Relaxed point defects in MgZnSeS (P3m1)

Each is one defect in a periodic cell, named by the atoms that it adds and removes. Nearby atoms may have rearranged, and its site needn't be the most stable one. Unless it was free, the lattice is the bulk crystal's, which may come from another functional.

Os in place of one Zn atom (Mg12OsS12Se12Zn11, atomic moments summing to 1.6 μB), loosely relaxed in r2SCAN:
48
Lattice="8.0343 0 -6.5249 -4.0172 6.9579 -6.5249 4.0172 6.9579 6.5249" pbc="T T T"
Se 3.978 6.893 -9.171
Se 6.078 10.493 -9.184
Se 6.027 3.461 -9.066
Se -0.002 6.95 -9.121
Mg 4.004 6.93 -6.556
Mg 6.032 10.43 -6.571
Mg 6.051 3.455 -6.454
Mg -0.001 6.934 -6.531
Mg 8.048 13.88 -6.488
S 4.014 2.309 -5.758
S -1.994 5.76 -5.764
S 2.007 5.782 -5.766
S 6.023 5.798 -5.782
S 0.021 9.257 -5.793
S 4.022 9.264 -5.825
S 8.033 9.282 -5.774
S 6.006 12.737 -5.798
S 8.092 2.289 -5.685
Zn 0.031 9.286 -3.458
Zn 4.008 9.278 -3.476
Zn 5.983 12.706 -3.459
Zn 3.981 2.309 -3.416
Os 8.032 2.329 -3.366
Zn -2.01 5.766 -3.423
Zn 1.994 5.806 -3.422
Zn 6.01 5.844 -3.437
Zn 8.035 9.296 -3.425
Se 1.989 3.492 -2.566
Se 5.955 3.529 -2.597
Se -0.021 6.972 -2.604
Se 3.995 6.982 -2.604
Se 8.036 6.97 -2.61
Se 6.004 10.412 -2.596
Se 2.025 10.454 -2.614
Mg 2.04 3.492 0.027
Mg 6.023 3.491 -0.001
Mg -0.005 6.963 -0.014
Mg 4.023 6.969 -0.017
Mg 8.028 6.96 -0.019
Mg 2.014 10.416 -0.023
Mg 6.027 10.426 -0.002
S 2.014 5.823 0.736
S 6.022 5.807 0.754
S 4.018 9.275 0.765
Zn 6.018 5.824 3.096
Zn 2.036 5.86 3.073
Zn 4.012 9.3 3.104
Se 4.029 6.991 3.963

Os in place of one Zn atom (Mg12OsS12Se12Zn11, charge +4, atomic moments summing to 1.6 μB), loosely relaxed in r2SCAN:
48
Lattice="8.0343 0 -6.5249 -4.0172 6.9579 -6.5249 4.0172 6.9579 6.5249" pbc="T T T"
Se 4.011 7.091 -9.185
Se 5.951 10.381 -9.21
Se 6.026 3.456 -9.079
Se -0.04 6.938 -9.094
Mg 5.913 3.529 -6.527
Mg 0.012 6.92 -6.515
Mg 2.021 10.449 -6.358
Mg 6.029 10.434 -6.365
Mg 4 6.97 -6.332
S 3.994 2.312 -5.773
S -2.001 5.79 -5.76
S 2.01 5.772 -5.78
S 6.048 5.813 -5.798
S 0.009 9.245 -5.797
S 8.045 9.294 -5.786
S 5.995 12.779 -5.806
S 4.02 9.289 -5.747
S 8.035 2.33 -5.609
Zn 3.772 2.166 -3.519
Zn -1.762 5.657 -3.507
Zn 2.035 5.756 -3.462
Zn 6.041 6.056 -3.522
Zn 0.209 9.142 -3.516
Zn 8.031 9.317 -3.469
Zn 5.774 12.648 -3.537
Os 8.048 2.326 -3.384
Zn 4.012 9.284 -3.403
Se 6.139 3.407 -2.674
Se 1.989 3.464 -2.561
Se 0.039 6.944 -2.573
Se 4.006 6.942 -2.599
Se 8.044 6.992 -2.59
Se 1.998 10.465 -2.593
Se 6.041 10.458 -2.596
Mg 2.113 3.543 -0.007
Mg 0.024 6.988 0.008
Mg 4.017 6.982 -0.009
Mg 7.995 6.968 -0.015
Mg 2.024 10.425 0.003
Mg 5.995 10.424 -0.002
Mg 0.01 13.805 0
S 6.008 5.811 0.726
S 2.013 5.811 0.754
S 4.009 9.273 0.765
Zn 5.99 5.789 3.038
Zn 2.013 6.052 3.014
Zn 3.999 9.251 3.065
Se 4.036 6.953 3.97

Os in place of one Zn atom (Mg12OsS12Se12Zn11, charge -2, atomic moments summing to 1.6 μB), relaxed in r2SCAN:
48
Lattice="8.0343 0 -6.5249 -4.0172 6.9579 -6.5249 4.0172 6.9579 6.5249" pbc="T T T"
Mg 4.013 6.983 -12.655
Se 4.013 7.134 -9.26
Se 5.889 10.347 -9.265
Se 5.961 3.509 -9.064
Se 0.007 6.969 -9.132
Mg 3.986 6.998 -6.678
Mg 6.005 10.396 -6.683
Mg 1.964 3.486 -6.488
Mg 8.022 6.92 -6.539
Mg -0.022 6.976 -6.539
Mg 5.998 3.481 -6.249
S 2.013 5.826 -5.793
S 5.96 5.871 -5.774
S 0.095 9.281 -5.764
S 4.013 9.28 -5.792
S 7.994 9.259 -5.792
S 5.983 12.662 -5.764
S 3.937 2.292 -5.746
S -1.96 5.742 -5.742
Os 8.039 2.316 -4.365
Zn 4.029 9.283 -3.451
Zn 4.04 2.393 -3.383
Zn 6.018 5.741 -3.412
Zn -2.062 5.805 -3.381
Zn 2.033 5.774 -3.431
Zn -0.031 9.312 -3.405
Zn 8.04 9.301 -3.43
Zn 6.079 12.776 -3.405
Zn 0.008 2.322 -3.256
Se 6.178 3.402 -2.732
Se 0.009 6.957 -2.607
Se 4.03 6.976 -2.578
Se 8.04 6.955 -2.612
Se 2.025 10.427 -2.575
Se 6.013 10.44 -2.569
Se 2.06 3.523 -2.516
Mg 6.062 3.482 -0.154
S -0.027 2.329 -0.105
Mg 4.045 6.97 0.028
Mg 8.059 6.954 -0.017
Mg 2.005 10.396 0.031
Mg 1.978 3.454 0.425
S 6.048 5.771 0.743
S 2.027 5.862 0.781
S 4.006 9.267 0.844
Zn 2.066 5.754 3.143
Zn 6.01 5.806 3.107
Se 4.034 6.899 4.009

Os in place of one Zn atom (Mg12OsS12Se12Zn11, charge -4), loosely relaxed in r2SCAN:
48
Lattice="8.0343 0 -6.5249 -4.0172 6.9579 -6.5249 4.0172 6.9579 6.5249" pbc="T T T"
Mg 4.14 7.088 -12.689
Os 4.644 9.036 -10.565
Se 6.005 3.603 -9.265
Se -0.026 6.94 -9.193
Se 3.864 7.022 -8.919
Se 5.904 10.563 -8.879
Mg 5.817 3.587 -6.739
Mg 0.06 6.955 -6.624
Mg 3.995 6.974 -6.436
Mg 6.101 10.425 -6.405
S 7.771 2.435 -6.236
S 0.22 9.288 -6.014
S -1.873 5.682 -5.918
S 3.95 2.314 -5.771
S 2.005 5.749 -5.702
S 6.006 5.823 -5.744
S 8.066 9.177 -5.722
S 4.088 9.272 -5.661
S 6.11 12.739 -5.655
Zn -2.175 6.858 -3.879
Zn -0.891 9.032 -3.912
Zn 4.132 2.388 -3.394
Zn 6.107 5.658 -3.396
Zn 8.113 9.267 -3.367
Zn 1.987 12.643 -3.39
Zn 1.984 5.741 -3.331
Zn 3.945 9.268 -3.319
Zn 6.07 12.742 -3.306
Zn -0.008 2.323 -3.247
Se 6.346 3.304 -2.843
Se 4.075 6.882 -2.554
Se 0.056 6.969 -2.558
Se 1.929 10.35 -2.591
Se 2.094 3.451 -2.487
Se 8.048 6.965 -2.528
Se 6.014 10.372 -2.532
Mg 6.244 3.438 -0.254
Mg 0.023 6.868 -0.022
Mg 4.071 6.869 0.037
Mg 2.032 10.324 -0.034
Mg 5.956 10.401 0.045
Mg 8.136 6.936 0.06
Mg 1.929 3.342 0.39
S 6.109 5.716 0.725
S 2.051 5.794 0.84
S 4.024 9.174 0.826
Zn 2.08 5.794 3.21
Se 4.082 6.942 4.034

Os in place of one Zn atom (Mg12OsS12Se12Zn11, charge -3, atomic moments summing to 0.8 μB), loosely relaxed in r2SCAN:
48
Lattice="8.0343 0 -6.5249 -4.0172 6.9579 -6.5249 4.0172 6.9579 6.5249" pbc="T T T"
Mg 4.143 7.042 -12.834
Os 4.555 9.028 -10.541
Zn 2.065 5.824 -9.86
Se 6.025 3.602 -9.25
Se -0.014 6.949 -9.187
Se 3.898 7.036 -8.893
Se 5.933 10.532 -8.881
Mg 5.821 3.594 -6.728
Mg 2.198 10.401 -6.723
Mg 0.075 6.937 -6.625
Mg 4.016 6.994 -6.389
Mg 6.112 10.418 -6.383
S 7.809 2.43 -6.196
S 0.187 9.266 -5.96
S -1.886 5.699 -5.917
S 3.97 2.312 -5.769
S 2.021 5.751 -5.708
S 6.02 5.82 -5.73
S 8.079 9.177 -5.709
S 6.118 12.753 -5.678
S 4.087 9.294 -5.645
Zn -2.195 6.819 -3.881
Zn -0.927 8.996 -3.889
Zn 4.119 2.383 -3.397
Zn 6.092 5.679 -3.383
Zn 8.124 9.277 -3.355
Zn 2.016 12.624 -3.376
Zn 1.987 5.76 -3.342
Zn 3.976 9.312 -3.3
Se 6.3 3.325 -2.793
Se 4.07 6.908 -2.553
Se 0.025 6.967 -2.577
Se 1.945 10.352 -2.573
Se 2.074 3.45 -2.514
Se 8.046 6.965 -2.525
Se 6.049 10.425 -2.536
Mg 0.021 6.883 -0.027
Mg 4.056 6.865 0.044
Mg 2.038 10.325 -0.026
Mg 5.972 10.398 0.041
Mg 8.113 6.932 0.065
Mg 1.988 3.33 0.245
S 6.094 5.72 0.746
S 2.033 5.747 0.825
S 4.031 9.176 0.819
Zn 2.047 5.779 3.193
Zn 3.998 9.265 3.241
Se 4.07 6.919 4.001

Os in place of one Zn atom (Mg12OsS12Se12Zn11, charge -1, atomic moments summing to 2.3 μB), loosely relaxed in r2SCAN:
48
Lattice="8.0343 0 -6.5249 -4.0172 6.9579 -6.5249 4.0172 6.9579 6.5249" pbc="T T T"
Se 6.016 3.477 -9.111
Se 4.003 6.948 -9.117
Se 0.008 6.962 -9.115
Se 6.045 10.465 -9.121
Mg 6.022 10.419 -6.552
Mg 2.006 3.477 -6.508
Mg 6.034 3.463 -6.493
Mg 4.009 6.949 -6.549
Mg 8.025 6.937 -6.522
Mg -0.022 6.96 -6.522
S 8.054 2.295 -5.987
S 4.006 2.308 -5.767
S -2.01 5.774 -5.754
S 1.994 5.801 -5.767
S 6.011 5.794 -5.764
S 0.014 9.277 -5.769
S 4.017 9.266 -5.757
S 8.031 9.262 -5.762
S 6.024 12.729 -5.767
Os 8.023 2.343 -3.593
Zn 4.009 2.342 -3.414
Zn -2.041 5.805 -3.395
Zn 2.003 5.827 -3.422
Zn 6.002 5.785 -3.412
Zn -0.013 9.316 -3.419
Zn 4.019 9.293 -3.42
Zn 8.037 9.275 -3.414
Zn 6.054 12.748 -3.414
Se 2 3.51 -2.602
Se 5.987 3.496 -2.593
Se -0.006 6.974 -2.589
Se 4.007 6.984 -2.576
Se 8.03 6.953 -2.594
Se 6.025 10.423 -2.571
Se 2.02 10.453 -2.584
Mg 2.023 3.479 -0.004
Mg 6.034 3.47 -0.025
Mg 4.021 6.956 0.012
Mg 8.051 6.952 -0.006
Mg 2.006 10.424 0.006
Mg 0.001 13.884 -0.011
S 6.036 5.794 0.747
S 2.012 5.801 0.751
S 4.014 9.273 0.773
Zn 2.026 5.793 3.105
Zn 6.047 5.813 3.089
Zn 4.016 9.29 3.128
Se 4.039 6.957 3.915

Os in place of one Zn atom (Mg12OsS12Se12Zn11, charge +1, atomic moments summing to 0.8 μB), loosely relaxed in r2SCAN:
48
Lattice="8.0343 0 -6.5249 -4.0172 6.9579 -6.5249 4.0172 6.9579 6.5249" pbc="T T T"
Se 4.1 6.895 -9.195
Se 5.954 10.402 -9.178
Se 6.057 3.44 -9.085
Se 0.019 6.973 -9.134
Mg 6.009 3.49 -6.494
Mg 0.02 6.937 -6.542
Mg 4.015 6.948 -6.537
Mg 6.009 10.417 -6.511
S 4.008 2.322 -5.78
S -1.976 5.763 -5.788
S 2.025 5.779 -5.79
S 6.033 5.818 -5.801
S 0 9.262 -5.805
S 3.994 9.267 -5.804
S 8.033 9.287 -5.795
S 6.01 12.745 -5.815
S 8.026 2.283 -5.646
Zn 3.964 2.313 -3.458
Zn -1.882 5.702 -3.469
Zn 2.04 5.782 -3.451
Zn 6.018 5.959 -3.48
Zn 0.01 9.241 -3.477
Zn 3.983 9.306 -3.453
Zn 8.046 9.321 -3.457
Zn 5.986 12.74 -3.492
Os 7.942 2.287 -3.343
Se 1.997 3.469 -2.569
Se 5.996 3.604 -2.633
Se 0.033 6.949 -2.613
Se 4 6.997 -2.601
Se 8.034 7.009 -2.605
Se 1.97 10.46 -2.623
Se 6.016 10.455 -2.62
Mg 2.017 3.484 0.021
Mg 6.015 3.504 0.023
Mg 0.012 6.969 -0.023
Mg 4.013 6.955 -0.009
Mg 8.022 6.969 -0.02
Mg 2.019 10.412 -0.033
Mg 6.015 10.425 -0.023
Mg 0.021 13.857 0.016
S 2.003 5.797 0.748
S 6.024 5.814 0.748
S 4.018 9.265 0.748
Zn 1.979 5.846 3.074
Zn 6.03 5.828 3.082
Zn 4.027 9.242 3.076
Se 4.009 6.936 3.953

Os in place of one Zn atom (Mg12OsS12Se12Zn11, charge +3, atomic moments summing to 0.8 μB), loosely relaxed in r2SCAN:
48
Lattice="8.0343 0 -6.5249 -4.0172 6.9579 -6.5249 4.0172 6.9579 6.5249" pbc="T T T"
Se 4.036 7.057 -9.18
Se 5.948 10.392 -9.175
Se 6.033 3.479 -9.099
Se -0.03 6.936 -9.116
Mg 5.941 3.509 -6.539
Mg 0.004 6.924 -6.529
Mg 3.998 6.969 -6.395
Mg 2.016 10.436 -6.417
Mg 6.018 10.431 -6.438
S 4.002 2.309 -5.783
S -2.009 5.794 -5.771
S 2.009 5.778 -5.79
S 6.04 5.808 -5.817
S 0.004 9.252 -5.808
S 4.015 9.284 -5.755
S 8.033 9.294 -5.79
S 6 12.769 -5.801
S 8.045 2.33 -5.627
Zn 3.851 2.203 -3.506
Zn -1.851 5.733 -3.484
Zn 2.033 5.765 -3.466
Zn 6.052 5.965 -3.515
Zn 0.124 9.188 -3.509
Zn 8.04 9.313 -3.469
Zn 5.853 12.677 -3.512
Os 8.044 2.315 -3.384
Zn 4.01 9.282 -3.41
Se 6.122 3.452 -2.681
Se 2.002 3.461 -2.575
Se 4.022 6.939 -2.614
Se 0.036 6.954 -2.598
Se 8.042 6.988 -2.605
Se 1.985 10.455 -2.606
Se 6.043 10.455 -2.598
Mg 2.081 3.529 -0.003
Mg 0.014 6.989 -0.015
Mg 4.015 6.972 -0.022
Mg 8.003 6.959 -0.024
Mg 2.012 10.431 -0.006
Mg 6.002 10.426 -0.004
Mg -0.002 13.831 -0.007
S 2.007 5.814 0.734
S 6.01 5.8 0.72
S 4.007 9.272 0.747
Zn 5.999 5.791 3.042
Zn 2 5.975 3.015
Zn 4 9.257 3.055
Se 4.019 6.95 3.951

Os in place of one Zn atom (Mg24OsS24Se24Zn23, charge +2), relaxed in r2SCAN:
96
Lattice="0 0 13.0497 12.0515 6.9579 0 0 13.9159 0" pbc="T T T"
S 1.998 5.811 0.729
S 6.017 5.793 0.73
S 10.028 5.799 0.728
S 0 9.287 0.725
S 4.018 9.277 0.747
S 8.028 9.262 0.729
S 2.024 12.758 0.728
S 6.034 12.752 0.728
S 10.052 12.77 0.727
S 4.02 16.22 0.728
S 8.034 16.235 0.741
S 12.046 9.277 0.867
Zn 9.936 5.752 3.035
Zn 1.985 5.93 3.035
Zn 7.949 9.194 3.035
Zn 0.003 9.309 3.045
Zn 2.124 12.712 3.034
Zn 6.05 12.745 3.049
Zn 10.066 12.886 3.034
Zn 4.102 16.148 3.034
Zn 6 5.78 3.052
Zn 4.024 9.282 3.074
Os 12.04 9.277 3.138
Zn 8.034 16.236 3.066
Se 0.007 0.061 3.876
Se 1.94 3.444 3.875
Se 6.003 3.469 3.925
Se 4.007 6.947 3.929
Se 8.012 6.938 3.937
Se 0 6.993 3.942
Se 6.049 10.44 3.927
Se 10.095 10.418 3.875
Se 2.004 10.452 3.929
Se 4.041 13.898 3.944
Se 8.042 13.905 3.927
Se 10.053 17.405 3.926
Mg 6.023 3.477 6.529
Mg 0 6.967 6.546
Mg 4.015 6.958 6.533
Mg 8.027 6.952 6.542
Mg 2.01 10.437 6.534
Mg 6.023 10.435 6.531
Mg 4.022 13.912 6.549
Mg 8.033 13.917 6.531
Mg 10.042 17.395 6.53
Mg 0 0.004 6.596
Mg 2 3.474 6.597
Mg 10.047 10.434 6.593
S 8.033 16.236 7.25
S 4.01 2.321 7.265
S 2.005 5.791 7.261
S 6.019 5.794 7.256
S 10.046 5.802 7.261
S -0.001 9.285 7.257
S 4.016 9.276 7.257
S 8.038 9.277 7.255
S 12.048 9.275 7.285
S 2.003 12.76 7.265
S 6.03 12.752 7.256
S 10.044 12.751 7.257
Zn -0.001 2.316 9.636
Zn 2.006 5.805 9.612
Zn 6.017 5.793 9.592
Zn 10.038 5.794 9.613
Zn 0 9.29 9.592
Zn 4.019 9.277 9.596
Zn 8.027 9.277 9.604
Zn 2.011 12.753 9.617
Zn 6.034 12.751 9.592
Zn 10.043 12.762 9.606
Zn 4.026 16.239 9.617
Zn 8.035 16.234 9.585
Se -0.001 6.965 10.415
Se 4.016 6.958 10.429
Se 8.031 6.958 10.416
Se 2.012 10.437 10.431
Se 6.027 10.436 10.429
Se 4.023 13.915 10.417
Se 8.037 13.917 10.426
Se 6.032 17.395 10.429
Se 10.042 17.395 10.427
Se -0.001 0.005 10.457
Se 2.003 3.477 10.455
Se 10.047 10.434 10.451
Mg 2.062 3.512 13.021
Mg 8.014 6.946 12.989
Mg -0.001 6.98 12.986
Mg 4.022 6.968 13.011
Mg 2.016 10.427 13.011
Mg 6.014 10.436 13.01
Mg 9.983 10.471 13.017
Mg 0 13.85 13.023
Mg 4.036 13.905 12.988
Mg 8.029 13.926 13.006
Mg 6.036 17.394 13.01
Mg 10.037 17.385 13.008

Os in place of one Zn atom (Mg12OsS12Se12Zn11, charge +3, atomic moments summing to 0.8 μB), loosely relaxed in HSE06:
48
Lattice="8.0343 0 -6.5249 -4.0172 6.9579 -6.5249 4.0172 6.9579 6.5249" pbc="T T T"
Se 4.04 7.047 -9.19
Se 5.937 10.378 -9.153
Se 6.043 3.472 -9.098
Se -0.046 6.939 -9.106
Mg 5.944 3.517 -6.542
Mg 0.007 6.929 -6.531
Mg 3.992 6.976 -6.38
Mg 2.021 10.442 -6.412
Mg 6.015 10.427 -6.412
S 3.999 2.315 -5.804
S -2.004 5.798 -5.784
S 2.005 5.776 -5.794
S 6.043 5.818 -5.842
S 0.005 9.26 -5.831
S 4.008 9.287 -5.753
S 8.039 9.294 -5.795
S 6.003 12.771 -5.804
S 8.051 2.335 -5.61
Zn 3.827 2.19 -3.529
Zn -1.803 5.716 -3.495
Zn 2.032 5.757 -3.459
Zn 6.068 5.98 -3.538
Zn 0.124 9.2 -3.529
Zn 8.041 9.303 -3.463
Zn 5.803 12.645 -3.507
Os 8.029 2.303 -3.372
Zn 3.977 9.282 -3.4
Se 6.12 3.455 -2.678
Se 2.019 3.47 -2.558
Se 4.03 6.934 -2.616
Se 0.049 6.969 -2.596
Se 8.047 6.986 -2.592
Se 6.029 10.434 -2.596
Se 1.968 10.453 -2.583
Mg 2.082 3.538 0.005
Mg 0.018 6.995 -0.03
Mg 4.017 6.982 -0.03
Mg 8.003 6.958 -0.017
Mg 2.017 10.432 0.005
Mg 5.997 10.432 -0.022
Mg 0.001 13.831 -0.019
S 2.007 5.822 0.729
S 6.007 5.803 0.715
S 4.014 9.278 0.749
Zn 5.996 5.769 3.047
Zn 1.999 5.962 3.02
Zn 4.037 9.276 3.068
Se 4.022 6.951 3.949

Os in place of one Zn atom (Mg12OsS12Se12Zn11, charge +2), relaxed in HSE06:
48
Lattice="8.0343 0 -6.5249 -4.0172 6.9579 -6.5249 4.0172 6.9579 6.5249" pbc="T T T"
Se 4.015 7.032 -9.153
Se 6.036 3.484 -9.094
Se -0.027 6.955 -9.11
Se 5.977 10.409 -9.148
Mg 5.962 3.505 -6.524
Mg 0.007 6.933 -6.527
Mg 2.023 10.438 -6.459
Mg 4.003 6.971 -6.434
Mg 6.014 10.429 -6.429
S 3.999 2.318 -5.781
S -2.007 5.795 -5.778
S 2.012 5.779 -5.788
S 6.035 5.81 -5.808
S 0.006 9.265 -5.812
S 4.008 9.279 -5.751
S 8.033 9.284 -5.786
S 6.009 12.767 -5.797
S 8.035 2.321 -5.641
Zn 3.925 2.263 -3.472
Zn -1.886 5.757 -3.468
Zn 6.072 5.903 -3.486
Zn 0.084 9.231 -3.494
Zn 5.905 12.714 -3.474
Os 8.052 2.318 -3.384
Zn 2.027 5.761 -3.447
Zn 3.99 9.273 -3.398
Zn 8.04 9.296 -3.446
Se 6.102 3.442 -2.636
Se 2.017 3.467 -2.556
Se 4.033 6.925 -2.599
Se 0.035 6.961 -2.601
Se 8.036 6.988 -2.578
Se 1.982 10.446 -2.578
Se 6.027 10.45 -2.6
Mg 2.059 3.517 0.01
Mg 0.007 6.979 -0.026
Mg 4.014 6.968 -0.009
Mg 8.007 6.96 0.002
Mg 2.012 10.43 0.012
Mg 6.006 10.43 -0.02
Mg 0.003 13.853 -0.013
S 1.998 5.81 0.74
S 6.01 5.794 0.732
S 4.014 9.276 0.751
Zn 6.01 5.775 3.069
Zn 1.974 5.904 3.051
Zn 4.033 9.28 3.078
Se 4.01 6.949 3.946

Os in place of one Zn atom (Mg12OsS12Se12Zn11, charge +1, atomic moments summing to 0.8 μB), relaxed in HSE06:
48
Lattice="8.0343 0 -6.5249 -4.0172 6.9579 -6.5249 4.0172 6.9579 6.5249" pbc="T T T"
Se 4.131 6.911 -9.192
Se 5.934 10.388 -9.179
Se 6.054 3.442 -9.08
Se 0.03 6.974 -9.133
Mg 6.008 3.486 -6.49
Mg 0.019 6.936 -6.548
Mg 4.01 6.949 -6.538
Mg 6.004 10.419 -6.515
S 4 2.327 -5.781
S -1.98 5.769 -5.8
S 2.022 5.774 -5.797
S 6.034 5.819 -5.82
S 0 9.264 -5.82
S 3.984 9.27 -5.819
S 8.027 9.286 -5.796
S 6.015 12.748 -5.819
S 8.015 2.282 -5.614
Zn -1.85 5.703 -3.473
Zn 6.032 5.946 -3.494
Zn 0.018 9.254 -3.487
Zn 3.965 9.307 -3.456
Zn 6.023 12.752 -3.483
Zn 3.963 2.327 -3.45
Zn 2.034 5.765 -3.448
Zn 8.041 9.304 -3.446
Os 7.94 2.275 -3.326
Se 6.016 3.597 -2.641
Se 0.046 6.963 -2.609
Se 4.004 6.988 -2.607
Se 8.029 6.999 -2.585
Se 1.965 10.456 -2.606
Se 6.009 10.455 -2.627
Se 1.999 3.469 -2.546
Mg 2.003 3.479 0.045
Mg 6.011 3.507 0.002
Mg 0.011 6.973 -0.033
Mg 4.011 6.956 -0.016
Mg 8.019 6.968 -0.002
Mg 2.014 10.413 -0.021
Mg 6.011 10.426 -0.044
Mg 0.017 13.869 0.01
S 1.997 5.799 0.742
S 6.018 5.81 0.746
S 4.018 9.268 0.742
Zn 1.96 5.844 3.075
Zn 6.037 5.813 3.092
Zn 4.039 9.259 3.078
Se 4.006 6.936 3.95

Os in place of one Zn atom (Mg12OsS12Se12Zn11, atomic moments summing to 1.6 μB), relaxed in HSE06:
48
Lattice="8.0343 0 -6.5249 -4.0172 6.9579 -6.5249 4.0172 6.9579 6.5249" pbc="T T T"
Mg 4.024 6.94 -13.02
Se 3.984 6.913 -9.171
Se 6.085 10.486 -9.186
Se 6.032 3.462 -9.06
Se -0.001 6.963 -9.114
Mg 4.004 6.932 -6.559
Mg 6.034 10.429 -6.576
Mg 6.05 3.454 -6.452
Mg -0.003 6.933 -6.527
S 4.005 2.314 -5.77
S -2.005 5.768 -5.769
S 2.009 5.776 -5.779
S 6.023 5.8 -5.792
S 0.022 9.26 -5.8
S 4.015 9.269 -5.838
S 8.032 9.274 -5.783
S 6.01 12.738 -5.805
S 8.07 2.29 -5.639
Zn 0.053 9.289 -3.458
Zn 4.002 9.292 -3.476
Zn 5.99 12.726 -3.461
Zn 3.959 2.326 -3.423
Zn -2.015 5.773 -3.418
Zn 2.011 5.782 -3.426
Zn 6.028 5.845 -3.441
Zn 8.05 9.277 -3.426
Os 8.038 2.335 -3.323
Se 5.96 3.52 -2.624
Se -0.006 6.967 -2.61
Se 4.004 6.984 -2.607
Se 8.032 6.968 -2.585
Se 6.016 10.417 -2.607
Se 2.031 10.453 -2.595
Se 1.983 3.49 -2.537
Mg 6.02 3.489 -0.034
Mg -0.007 6.96 -0.03
Mg 4.02 6.966 -0.02
Mg 8.025 6.958 -0.001
Mg 2.014 10.417 -0.007
Mg 6.021 10.424 -0.024
Mg 2.018 3.478 0.058
S 2.006 5.819 0.731
S 6.019 5.797 0.746
S 4.02 9.274 0.76
Zn 6.028 5.81 3.098
Zn 2.008 5.86 3.073
Zn 4.025 9.299 3.108
Se 4.027 6.98 3.959

Os in place of one Zn atom (Mg12OsS12Se12Zn11, charge -1, atomic moments summing to 2.3 μB), relaxed in HSE06:
48
Lattice="8.0343 0 -6.5249 -4.0172 6.9579 -6.5249 4.0172 6.9579 6.5249" pbc="T T T"
Se 6.012 3.485 -9.11
Se 0.014 6.97 -9.111
Se 4.015 6.985 -9.113
Se 6.037 10.444 -9.116
Mg 4.01 6.949 -6.551
Mg 6.022 10.421 -6.556
Mg 6.03 3.469 -6.497
Mg -0.016 6.962 -6.522
S 8.038 2.295 -5.965
S 4 2.313 -5.779
S -2.014 5.782 -5.776
S 1.998 5.796 -5.774
S 6.013 5.799 -5.762
S 0.015 9.277 -5.759
S 4.009 9.269 -5.779
S 8.027 9.253 -5.774
S 6.029 12.733 -5.771
Os 8.03 2.352 -3.577
Zn 4.003 2.35 -3.421
Zn -2.059 5.816 -3.415
Zn 2.017 5.802 -3.42
Zn 6.016 5.798 -3.403
Zn -0.003 9.312 -3.4
Zn 4.002 9.297 -3.435
Zn 8.044 9.256 -3.419
Zn 6.076 12.78 -3.415
Se 2.003 3.5 -2.575
Se 6 3.492 -2.609
Se 8.038 6.948 -2.573
Se -0.006 6.959 -2.596
Se 4.008 6.987 -2.572
Se 2.023 10.449 -2.563
Se 6.025 10.43 -2.591
Mg 6.025 3.468 -0.051
Mg 2.011 3.469 0.029
Mg -0.01 6.933 -0.015
Mg 8.049 6.95 0.011
Mg 4.022 6.951 0.017
Mg 2.005 10.421 0.022
Mg 6.019 10.436 -0.009
Mg -0.004 13.894 -0.021
S 6.036 5.783 0.749
S 2.006 5.799 0.752
S 4.02 9.273 0.766
Zn 2.013 5.773 3.114
Zn 6.052 5.796 3.103
Zn 4.021 9.302 3.131
Se 4.035 6.958 3.911

Os in place of one Zn atom (Mg12OsS12Se12Zn11, charge -2, atomic moments summing to 1.6 μB), relaxed in HSE06:
48
Lattice="8.0343 0 -6.5249 -4.0172 6.9579 -6.5249 4.0172 6.9579 6.5249" pbc="T T T"
Mg 4.016 6.982 -12.667
Se 4.021 7.155 -9.279
Se 5.886 10.33 -9.281
Se 5.954 3.521 -9.054
Se 0.003 6.966 -9.112
Mg 3.987 7.001 -6.684
Mg 6.003 10.39 -6.69
Mg -0.019 6.979 -6.525
Mg 6.003 3.482 -6.238
S 3.933 2.301 -5.756
S -1.964 5.735 -5.759
S 2.019 5.818 -5.796
S 5.96 5.873 -5.779
S 0.105 9.29 -5.76
S 4.01 9.281 -5.791
S 7.995 9.255 -5.796
S 5.992 12.658 -5.77
Os 8.033 2.32 -4.353
Zn 4.014 2.385 -3.389
Zn -2.064 5.816 -3.397
Zn 2.026 5.757 -3.424
Zn 6.041 5.773 -3.413
Zn -0.019 9.306 -3.392
Zn 4.009 9.293 -3.446
Zn 8.049 9.282 -3.425
Zn 6.084 12.8 -3.408
Se 6.166 3.412 -2.764
Se 0.009 6.951 -2.592
Se 4.028 6.975 -2.575
Se 8.053 6.957 -2.584
Se 2.019 10.432 -2.554
Se 6.019 10.446 -2.58
Se 2.042 3.511 -2.502
Mg 6.067 3.479 -0.177
S -0.026 2.33 -0.102
Mg -0.01 6.918 -0.017
Mg 4.044 6.971 0.029
Mg 8.063 6.954 0.001
Mg 2.008 10.387 0.04
Mg 5.98 10.445 0.013
Mg 1.981 3.451 0.438
S 6.047 5.766 0.728
S 2.027 5.86 0.789
S 4.016 9.27 0.839
Zn 6.02 5.792 3.101
Zn 2.057 5.743 3.16
Zn 4.004 9.279 3.266
Se 4.041 6.893 4.012
